Relaxed surfaces of CaYPd6 (P4/mmm)

Miller indices refer to the conventional cell with roughly a = 4.1 Å, c = 8.3 Å. A slab's termination, or an adsorbate's site, needn't be the most stable one. Unless it was free, the lattice is the bulk crystal's, which may come from another functional.

A (112) slab (4 Ca, 24 Pd and 4 Y atoms), relaxed in r2SCAN:
32
Lattice="5.8004 0 0 0 10.0124 0 0 0 22.4141" pbc="T T F"
Ca 0 6.638 7.428
Pd 0 1.653 7.721
Y 2.9 1.655 7.667
Pd 1.45 4.101 7.745
Pd 4.35 4.101 7.745
Pd 1.478 9.177 7.742
Pd 4.323 9.177 7.742
Pd 2.9 6.674 7.771
Pd 1.472 2.44 10.02
Pd 4.328 2.44 10.02
Pd 0 5.015 9.985
Pd 1.419 7.473 10.01
Pd 4.382 7.473 10.01
Pd 2.9 9.992 10.039
Ca 2.9 4.963 10.077
Y 0 9.984 10.058
Ca 0 3.301 12.337
Pd 1.481 0.791 12.404
Pd 4.319 0.791 12.404
Pd 2.9 3.248 12.429
Pd 1.428 5.823 12.394
Pd 4.372 5.823 12.394
Pd 0 8.284 12.375
Y 2.9 8.291 12.356
Pd 0 1.59 14.643
Pd 1.45 4.162 14.669
Pd 4.351 4.162 14.669
Y 0 6.608 14.747
Pd 2.9 6.61 14.693
Pd 1.422 9.099 14.672
Pd 4.378 9.099 14.672
Ca 2.9 1.626 14.986

A (112) slab with C added as an adsorbate (1 C, 4 Ca, 24 Pd and 4 Y atoms), relaxed in r2SCAN with the first 16 atoms held:
33
Lattice="5.8004 0 0 0 10.0124 0 0 0 22.4141" pbc="T T F"
Ca 0 6.638 6.178
Y 2.9 1.655 6.417
Pd 0 1.653 6.471
Pd 1.45 4.101 6.495
Pd 4.35 4.101 6.495
Pd 2.9 6.674 6.521
Pd 1.478 9.177 6.492
Pd 4.323 9.177 6.492
Pd 0 5.015 8.735
Pd 1.472 2.44 8.77
Pd 4.328 2.44 8.77
Ca 2.9 4.963 8.827
Pd 1.419 7.473 8.76
Pd 4.382 7.473 8.76
Y 0 9.984 8.808
Pd 2.9 9.992 8.789
Pd 1.502 0.805 11.141
Pd 4.299 0.805 11.141
Ca 0 3.295 11.06
Pd 0 8.323 11.144
Y 2.9 8.28 11.092
Pd 2.9 3.245 11.195
Pd 1.409 5.828 11.154
Pd 4.391 5.829 11.153
Pd 0.001 1.369 13.346
Pd 1.494 4.195 13.423
Pd 4.304 4.198 13.42
Pd 1.485 9.075 13.447
Pd 4.317 9.075 13.447
Pd 2.9 6.627 13.457
Y 0 6.731 13.511
Ca 2.902 1.587 13.799
C 5.797 3.141 13.98

A (112) slab with C added as an adsorbate (1 C, 4 Ca, 24 Pd and 4 Y atoms), relaxed in r2SCAN with the first 16 atoms held:
33
Lattice="5.8004 0 0 0 10.0124 0 0 0 22.4141" pbc="T T F"
Ca 0 6.638 6.178
Y 2.9 1.655 6.417
Pd 0 1.653 6.471
Pd 1.45 4.101 6.495
Pd 4.35 4.101 6.495
Pd 2.9 6.674 6.521
Pd 1.478 9.177 6.492
Pd 4.323 9.177 6.492
Pd 0 5.015 8.735
Pd 1.472 2.44 8.77
Pd 4.328 2.44 8.77
Ca 2.9 4.963 8.827
Pd 1.419 7.473 8.76
Pd 4.382 7.473 8.76
Y 0 9.984 8.808
Pd 2.9 9.992 8.789
Ca 0.002 3.294 11.065
Pd 1.423 5.837 11.129
Pd 4.382 5.837 11.129
Y 2.896 8.294 11.064
Pd 1.499 0.797 11.161
Pd 4.304 0.79 11.168
Pd 2.904 3.268 11.201
Pd 5.797 8.28 11.156
Pd 5.791 1.65 13.409
Pd 1.41 4.119 13.435
Pd 4.402 4.118 13.436
Pd 2.911 6.396 13.403
Pd 1.357 9.224 13.427
Pd 4.394 9.196 13.44
Y 0.012 6.544 13.478
Ca 2.897 1.718 13.823
C 2.858 8.194 14.003

A (112) slab with CH3 added as an adsorbate (1 C, 4 Ca, 3 H, 24 Pd and 4 Y atoms), relaxed in r2SCAN with the first 16 atoms held:
36
Lattice="5.8004 0 0 0 10.0124 0 0 0 22.4141" pbc="T T F"
Ca 0 6.638 6.178
Y 2.9 1.655 6.417
Pd 0 1.653 6.471
Pd 1.45 4.101 6.495
Pd 4.35 4.101 6.495
Pd 2.9 6.674 6.521
Pd 1.478 9.177 6.492
Pd 4.323 9.177 6.492
Pd 0 5.015 8.735
Pd 1.472 2.44 8.77
Pd 4.328 2.44 8.77
Ca 2.9 4.963 8.827
Pd 1.419 7.473 8.76
Pd 4.382 7.473 8.76
Y 0 9.984 8.808
Pd 2.9 9.992 8.789
Pd 1.483 0.809 11.136
Pd 4.314 0.809 11.135
Ca 5.799 3.314 11.119
Pd 1.432 5.823 11.147
Pd 4.365 5.823 11.147
Y 2.899 8.301 11.095
Pd 5.799 8.295 11.105
Pd 2.898 3.296 11.259
Pd 5.797 1.543 13.38
Pd 2.898 6.667 13.429
Pd 1.43 9.124 13.416
Pd 4.365 9.126 13.415
Pd 1.442 4.191 13.492
Pd 4.345 4.187 13.486
Y 5.795 6.657 13.473
Ca 2.896 1.631 13.694
C 0 4.589 15.223
H 4.911 4.086 15.64
H 0.851 4.054 15.671
H 0.009 5.584 15.706

A (112) slab with CH3 added as an adsorbate (1 C, 4 Ca, 3 H, 24 Pd and 4 Y atoms), relaxed in r2SCAN with the first 16 atoms held:
36
Lattice="5.8004 0 0 0 10.0124 0 0 0 22.4141" pbc="T T F"
Ca 0 6.638 6.178
Y 2.9 1.655 6.417
Pd 0 1.653 6.471
Pd 1.45 4.101 6.495
Pd 4.35 4.101 6.495
Pd 2.9 6.674 6.521
Pd 1.478 9.177 6.492
Pd 4.323 9.177 6.492
Pd 0 5.015 8.735
Pd 1.472 2.44 8.77
Pd 4.328 2.44 8.77
Ca 2.9 4.963 8.827
Pd 1.419 7.473 8.76
Pd 4.382 7.473 8.76
Y 0 9.984 8.808
Pd 2.9 9.992 8.789
Ca 0.005 3.298 11.106
Pd 4.376 5.83 11.126
Pd 0.002 8.296 11.12
Y 2.899 8.289 11.11
Pd 1.478 0.79 11.152
Pd 4.35 0.802 11.176
Pd 2.905 3.253 11.16
Pd 1.426 5.808 11.164
Pd 4.331 4.21 13.392
Pd 2.893 6.615 13.431
Pd 1.427 9.086 13.42
Pd 4.387 9.095 13.409
Pd 0.059 1.604 13.489
Pd 1.438 4.168 13.454
Y 5.795 6.632 13.488
Ca 2.948 1.618 13.678
C 0.875 2.453 15.276
H 1.488 3.371 15.424
H 1.439 1.631 15.749
H 5.793 2.608 15.897

A (112) slab with O added as an adsorbate (8 Ca, 1 O, 48 Pd and 8 Y atoms), relaxed in r2SCAN with the first 32 atoms held:
65
Lattice="5.8004 10.0124 0 -5.8004 10.0124 0 0 0 22.4141" pbc="T T F"
Ca 0 6.638 6.178
Ca 0 16.65 6.178
Y -2.9 11.668 6.417
Y 2.9 11.668 6.417
Pd 0 1.653 6.471
Pd -1.45 4.101 6.495
Pd 1.45 4.101 6.495
Pd -2.9 6.674 6.521
Pd 2.9 6.674 6.521
Pd -4.323 9.177 6.492
Pd -1.478 9.177 6.492
Pd 1.478 9.177 6.492
Pd 4.323 9.177 6.492
Pd 0 11.666 6.471
Pd -1.45 14.114 6.495
Pd 1.45 14.114 6.495
Pd 0 5.015 8.735
Pd 0 15.028 8.735
Pd -1.419 7.473 8.76
Pd 1.419 7.473 8.76
Pd -2.9 9.992 8.789
Y 0 9.984 8.808
Pd 2.9 9.992 8.789
Pd -4.328 12.453 8.77
Pd -1.472 12.453 8.77
Pd 1.472 12.453 8.77
Pd 4.328 12.453 8.77
Ca -2.9 14.975 8.827
Ca 2.9 14.975 8.827
Pd -1.419 17.485 8.76
Pd 1.419 17.485 8.76
Y 0 19.997 8.808
Ca 0 3.32 11.116
Pd -1.418 5.836 11.148
Pd 1.418 5.836 11.148
Y -2.899 8.291 11.1
Pd 0 8.3 11.123
Y 2.899 8.291 11.1
Pd -4.321 10.81 11.146
Pd -1.488 10.81 11.147
Pd 1.488 10.81 11.147
Pd 4.321 10.81 11.146
Ca 0 13.316 11.086
Pd -1.432 15.833 11.137
Pd 1.432 15.833 11.137
Pd 0 18.295 11.12
Pd -2.916 13.251 11.201
Pd 2.916 13.251 11.201
Pd 0 1.549 13.36
Pd -1.596 4.158 13.428
Pd 1.596 4.158 13.428
Pd -2.942 6.649 13.433
Pd 2.942 6.649 13.433
Pd -4.373 9.105 13.415
Pd -1.448 9.143 13.417
Pd 1.448 9.143 13.417
Pd 4.373 9.105 13.415
Pd 0 11.611 13.382
Pd -1.43 14.178 13.41
Pd 1.43 14.178 13.41
Y 0 16.618 13.518
Y 0 6.672 13.639
Ca -2.894 11.642 13.784
Ca 2.894 11.642 13.784
O 0 4.799 14.569

A (112) slab with O added as an adsorbate (8 Ca, 1 O, 48 Pd and 8 Y atoms), relaxed in r2SCAN with the first 32 atoms held:
65
Lattice="5.8004 10.0124 0 -5.8004 10.0124 0 0 0 22.4141" pbc="T T F"
Ca 0 6.638 6.178
Ca 0 16.65 6.178
Y -2.9 11.668 6.417
Y 2.9 11.668 6.417
Pd 0 1.653 6.471
Pd -1.45 4.101 6.495
Pd 1.45 4.101 6.495
Pd -2.9 6.674 6.521
Pd 2.9 6.674 6.521
Pd -4.323 9.177 6.492
Pd -1.478 9.177 6.492
Pd 1.478 9.177 6.492
Pd 4.323 9.177 6.492
Pd 0 11.666 6.471
Pd -1.45 14.114 6.495
Pd 1.45 14.114 6.495
Pd 0 5.015 8.735
Pd 0 15.028 8.735
Pd -1.419 7.473 8.76
Pd 1.419 7.473 8.76
Pd -2.9 9.992 8.789
Y 0 9.984 8.808
Pd 2.9 9.992 8.789
Pd -4.328 12.453 8.77
Pd -1.472 12.453 8.77
Pd 1.472 12.453 8.77
Pd 4.328 12.453 8.77
Ca -2.9 14.975 8.827
Ca 2.9 14.975 8.827
Pd -1.419 17.485 8.76
Pd 1.419 17.485 8.76
Y 0 19.997 8.808
Ca 0.012 3.296 11.108
Pd -1.422 5.822 11.134
Y -2.902 8.293 11.101
Pd -0.002 8.289 11.12
Y 2.899 8.294 11.105
Pd 1.483 10.81 11.145
Ca 0 13.321 11.081
Pd -1.434 15.839 11.138
Pd 1.42 15.845 11.138
Pd -0.004 18.31 11.125
Pd 1.419 5.817 11.15
Pd -4.311 10.808 11.157
Pd -1.481 10.808 11.161
Pd 4.319 10.817 11.168
Pd -2.898 13.26 11.184
Pd 2.91 13.263 11.172
Pd -0.034 1.465 13.406
Pd -1.477 4.187 13.39
Pd 1.524 4.257 13.44
Pd -2.894 6.614 13.432
Pd 2.91 6.635 13.423
Pd -4.363 9.053 13.423
Pd -1.414 9.087 13.417
Pd 1.422 9.109 13.418
Pd 4.363 9.09 13.411
Pd 0.03 11.615 13.382
Pd -1.4 14.198 13.418
Pd 1.457 14.177 13.406
Y 0.006 6.63 13.503
Y -0.005 16.631 13.518
Ca 2.896 11.632 13.75
Ca -2.842 11.613 13.909
O 1.143 2.621 14.547

A (112) slab with CO added as an adsorbate (1 C, 8 Ca, 1 O, 48 Pd and 8 Y atoms), relaxed in r2SCAN with the first 32 atoms held:
66
Lattice="5.8004 10.0124 0 -5.8004 10.0124 0 0 0 22.4141" pbc="T T F"
Ca 0 6.638 6.178
Ca 0 16.65 6.178
Y -2.9 11.668 6.417
Y 2.9 11.668 6.417
Pd 0 1.653 6.471
Pd -1.45 4.101 6.495
Pd 1.45 4.101 6.495
Pd -2.9 6.674 6.521
Pd 2.9 6.674 6.521
Pd -4.323 9.177 6.492
Pd -1.478 9.177 6.492
Pd 1.478 9.177 6.492
Pd 4.323 9.177 6.492
Pd 0 11.666 6.471
Pd -1.45 14.114 6.495
Pd 1.45 14.114 6.495
Pd 0 5.015 8.735
Pd 0 15.028 8.735
Pd -1.419 7.473 8.76
Pd 1.419 7.473 8.76
Pd -2.9 9.992 8.789
Y 0 9.984 8.808
Pd 2.9 9.992 8.789
Pd -4.328 12.453 8.77
Pd -1.472 12.453 8.77
Pd 1.472 12.453 8.77
Pd 4.328 12.453 8.77
Ca -2.9 14.975 8.827
Ca 2.9 14.975 8.827
Pd -1.419 17.485 8.76
Pd 1.419 17.485 8.76
Y 0 19.997 8.808
Ca 0 3.299 11.069
Y -2.902 8.289 11.107
Pd 0 8.292 11.119
Y 2.903 8.289 11.107
Ca 0 13.317 11.085
Pd -1.43 15.837 11.146
Pd 1.431 15.837 11.146
Pd 0 18.302 11.128
Pd -1.42 5.823 11.155
Pd 1.421 5.823 11.155
Pd -4.312 10.804 11.163
Pd -1.481 10.805 11.152
Pd 1.482 10.805 11.152
Pd 4.313 10.804 11.163
Pd -2.901 13.26 11.193
Pd 2.902 13.261 11.194
Pd 0.001 1.601 13.433
Pd -2.885 6.599 13.435
Pd 2.886 6.599 13.435
Pd -4.374 9.105 13.415
Pd -1.431 9.104 13.421
Pd 1.432 9.104 13.421
Pd 4.375 9.105 13.414
Pd 0.001 11.612 13.387
Pd -1.454 14.173 13.409
Pd 1.455 14.173 13.409
Pd -1.434 4.138 13.469
Pd 1.436 4.139 13.469
Y 0 6.689 13.495
Y 0 16.626 13.503
Ca -2.848 11.612 13.771
Ca 2.85 11.613 13.772
C 0.001 3.245 14.679
O 0.002 3.211 15.871

A (112) slab with CO added as an adsorbate (1 C, 8 Ca, 1 O, 48 Pd and 8 Y atoms), relaxed in r2SCAN with the first 32 atoms held:
66
Lattice="5.8004 10.0124 0 -5.8004 10.0124 0 0 0 22.4141" pbc="T T F"
Ca 0 6.638 6.178
Ca 0 16.65 6.178
Y -2.9 11.668 6.417
Y 2.9 11.668 6.417
Pd 0 1.653 6.471
Pd -1.45 4.101 6.495
Pd 1.45 4.101 6.495
Pd -2.9 6.674 6.521
Pd 2.9 6.674 6.521
Pd -4.323 9.177 6.492
Pd -1.478 9.177 6.492
Pd 1.478 9.177 6.492
Pd 4.323 9.177 6.492
Pd 0 11.666 6.471
Pd -1.45 14.114 6.495
Pd 1.45 14.114 6.495
Pd 0 5.015 8.735
Pd 0 15.028 8.735
Pd -1.419 7.473 8.76
Pd 1.419 7.473 8.76
Pd -2.9 9.992 8.789
Y 0 9.984 8.808
Pd 2.9 9.992 8.789
Pd -4.328 12.453 8.77
Pd -1.472 12.453 8.77
Pd 1.472 12.453 8.77
Pd 4.328 12.453 8.77
Ca -2.9 14.975 8.827
Ca 2.9 14.975 8.827
Pd -1.419 17.485 8.76
Pd 1.419 17.485 8.76
Y 0 19.997 8.808
Ca -0.004 3.303 11.089
Pd 1.432 5.822 11.132
Y -2.9 8.294 11.073
Pd -0.007 8.28 11.137
Y 2.9 8.296 11.11
Ca 0.004 13.315 11.089
Pd -1.432 15.834 11.132
Pd 0.007 18.292 11.136
Pd -1.433 5.834 11.159
Pd -4.316 10.802 11.166
Pd -1.485 10.802 11.166
Pd 1.477 10.8 11.155
Pd 4.323 10.8 11.155
Pd -2.9 13.26 11.174
Pd 2.9 13.264 11.181
Pd 1.433 15.846 11.159
Pd 0.008 1.592 13.387
Pd -1.459 4.188 13.414
Pd 1.446 4.158 13.413
Pd 2.9 6.622 13.444
Pd 1.405 9.097 13.419
Pd 4.395 9.097 13.419
Pd -0.008 11.604 13.387
Pd -1.447 14.17 13.413
Pd 1.458 14.201 13.414
Y 0.061 6.576 13.494
Pd -2.901 6.653 13.505
Pd -4.352 9.108 13.469
Pd -1.449 9.108 13.47
Y -0.061 16.589 13.494
Ca 2.9 11.637 13.743
Ca -2.9 11.696 13.77
C -2.902 8.338 14.743
O -2.902 8.377 15.931
